Relaxed surfaces of NaAuGa2Te4 (I-4)

Miller indices refer to the conventional cell with roughly a = 6.5 Å, c = 12.1 Å. A slab's termination, or an adsorbate's site, needn't be the most stable one. Unless it was free, the lattice is the bulk crystal's, which may come from another functional.

A (101) slab (3 Au, 6 Ga, 3 Na and 12 Te atoms), relaxed in r2SCAN+rVV10 with the first 11 atoms held:
24
Lattice="6.5099 0 0 -3.2549 6.7618 0 0 0 31.0292" pbc="T T F"
Au 3.255 2.597 12.207
Te 1.711 0.485 13.116
Ga 0 5.195 13.634
Te -1.441 3.094 14.242
Ga 0 1.031 15.06
Te 1.544 5.859 15.643
Na 3.255 3.628 16.487
Te 1.441 1.447 17.241
Au 0 6.226 17.913
Te -1.544 4.113 18.822
Ga 0 2.061 19.34
Te 1.892 3.464 7.559
Te -1.094 6.049 8.156
Ga 3.137 1.579 8.698
Ga 0.168 4.096 9.391
Te 5.124 2.049 10.216
Na -2.857 6.354 10.516
Te 1.525 4.628 11.59
Te 4.99 0.015 20.023
Ga 3.333 4.786 20.789
Te 1.746 2.644 21.249
Au -0.19 3.873 22.442
Na 3.319 0.281 22.605
Te -2.295 5.135 23.211

A (100) slab (4 Au, 8 Ga, 4 Na and 16 Te atoms), relaxed in r2SCAN+rVV10 with the first 12 atoms held:
32
Lattice="6.5099 0 0 0 11.8537 0 0 0 27.6732" pbc="T T F"
Na 0 0 12.209
Au 3.255 2.963 12.209
Ga 0 5.927 12.209
Ga 3.255 8.89 12.209
Te 1.544 7.476 13.65
Te 5.069 4.378 13.753
Te 4.696 10.305 13.92
Te 1.711 1.549 14.023
Ga 3.255 0 15.464
Ga 0 2.963 15.464
Na 3.255 5.927 15.464
Au 0 8.89 15.464
Te 4.928 10.281 7.308
Te 1.702 1.424 7.568
Na 2.813 8.302 8.347
Ga 3.556 0.014 8.752
Ga 0.593 2.56 9.545
Au 6.232 9.402 9.483
Te 4.839 1.686 10.399
Te 1.992 10.435 10.507
Te 1.684 4.654 10.593
Te 4.864 7.378 10.737
Te 4.901 1.451 16.936
Te 1.571 10.581 17.081
Te 1.263 4.508 17.166
Te 4.926 7.613 17.275
Ga 2.662 8.487 18.129
Au 3.532 3.475 18.19
Ga 6.209 5.941 18.921
Na 0.442 2.375 19.326
Te 1.553 7.351 20.105
Te 4.837 4.354 20.365

A (101) slab (3 Au, 6 Ga, 3 Na and 12 Te atoms), relaxed in r2SCAN+rVV10 with the first 11 atoms held:
24
Lattice="6.5099 0 0 -3.2549 6.7618 0 0 0 31.094" pbc="T T F"
Ga 0 1.031 11.69
Te 1.544 5.859 12.272
Na 3.255 3.628 13.116
Te 1.441 1.447 13.87
Au 0 6.226 14.543
Te -1.544 4.113 15.451
Ga 0 2.061 15.969
Te 1.814 6.722 16.577
Ga 3.255 4.659 17.396
Te 1.544 2.725 17.978
Na 3.255 0.494 18.822
Te 1.487 4.738 8.042
Na 5.305 1.063 8.329
Au 2.788 2.863 9.445
Te 1.612 0.427 9.66
Ga 0.122 5.227 10.146
Te -1.38 3.129 10.827
Te -2.041 5.238 19.635
Au 0.115 3.686 20.055
Te 4.953 1.257 21.237
Ga 2.977 5.742 21.797
Ga 2.66 1.469 22.348
Te 1.379 3.751 22.462
Te -1.667 6.252 23.547

A (110) slab (3 Au, 6 Ga, 3 Na and 12 Te atoms), relaxed in r2SCAN+rVV10 with the first 8 atoms held:
24
Lattice="7.5045 0 0 -1.8573 7.271 0 0 0 26.5913" pbc="T T F"
Te 0.305 2.918 12.013
Na 0 0 12.086
Ga 2.824 3.635 12.086
Te 2.895 6.253 12.159
Te 4.002 2.628 14.197
Ga 3.752 0 14.388
Au -0.929 3.635 14.388
Te -0.589 6.378 14.578
Te 2.93 6.439 7.108
Na 2.881 3.326 7.315
Te -0.165 2.61 7.614
Ga 6.779 0.161 8.289
Te -0.556 6.383 9.498
Au 4.416 0.03 9.629
Ga -0.897 3.798 9.824
Te 4.151 2.818 9.991
Te 3.225 6.321 16.477
Te 0.181 2.635 16.692
Ga -1.792 7.256 16.744
Na 3.104 3.257 17.104
Au 4.418 0.767 18.295
Ga 6.28 3.865 18.512
Te -0.67 6.342 18.895
Te 4.429 2.809 19.856

A (102) slab (5 Au, 10 Ga, 5 Na and 20 Te atoms), relaxed in r2SCAN+rVV10 with the first 8 atoms held:
40
Lattice="6.5099 0 0 0 17.6075 0 0 0 23.8661" pbc="T T F"
Te 1.814 3.389 11.793
Te 1.544 16.761 11.823
Ga 3.255 1.171 11.898
Ga 3.255 5.573 11.898
Au 3.255 9.975 11.898
Te 1.441 12.069 11.905
Na 3.255 14.377 11.898
Te 1.711 7.682 12.074
Te 1.005 4.288 7.092
Te 1.97 8.288 7.111
Te 1.408 16.815 7.386
Na 2.811 1.867 7.728
Te 1.617 12.432 7.678
Ga 2.638 5.954 8.035
Ga 2.919 10.325 8.334
Au 2.867 14.806 8.304
Au 0.497 3.221 9.465
Na 0.062 7.711 9.468
Te 4.566 5.508 9.628
Ga 0.109 16.886 9.565
Ga 6.497 12.479 9.74
Te 5.129 14.674 9.699
Te 4.967 1.31 9.8
Te 4.991 10.267 9.788
Te 4.848 5.528 13.939
Te 4.827 1.045 14.041
Ga 0.033 7.608 14.149
Te 4.985 9.807 14.082
Ga 6.465 11.952 14.086
Au 0.27 16.714 14.207
Te 5.122 14.275 14.275
Na 0.39 3.413 14.636
Ga 2.917 14.155 15.548
Au 2.796 5.273 15.69
Ga 3.001 0.941 15.847
Te 1.599 12.041 16.158
Na 3.065 9.194 16.331
Te 1.757 16.312 16.441
Te 0.959 7.081 16.479
Te 2.203 2.965 17.037
